Relaxed structures from a DFT study of gaseous HfH3Cl; name: chlorotrihydridohafnium

They can include metastable forms and fragments. An ion may have rearranged or come apart. Learned potentials proposed many of the starting structures.

The neutral form of HfH3Cl (1 Cl, 3 H and 1 Hf atoms, singlet), relaxed in ωB97X-D3(BJ):
5
pbc="F F F"
Hf -0.044 -0.012 -0.074
H 0.302 -1.693 -0.749
H -1.854 0.148 0.243
H 0.462 1.252 -1.318
Cl 1.135 0.305 1.898

The cation of HfH3Cl (1 Cl, 3 H and 1 Hf atoms, charge +1, doublet), relaxed in ωB97X-D3(BJ):
5
pbc="F F F"
Hf -0.553 0.192 0.158
H 1.158 -0.716 -1.133
H -1.316 -0.956 1.315
H 0.717 -0.506 -1.723
Cl -0.007 1.987 1.383

The anion of HfH3Cl (1 Cl, 3 H and 1 Hf atoms, charge -1, doublet), relaxed in ωB97X-D3(BJ):
5
pbc="F F F"
Hf -0.024 -0.005 -0.035
H 0.186 -1.869 -0.441
H -1.931 0.068 -0.31
H 0.419 1.482 -1.166
Cl 1.35 0.325 1.953
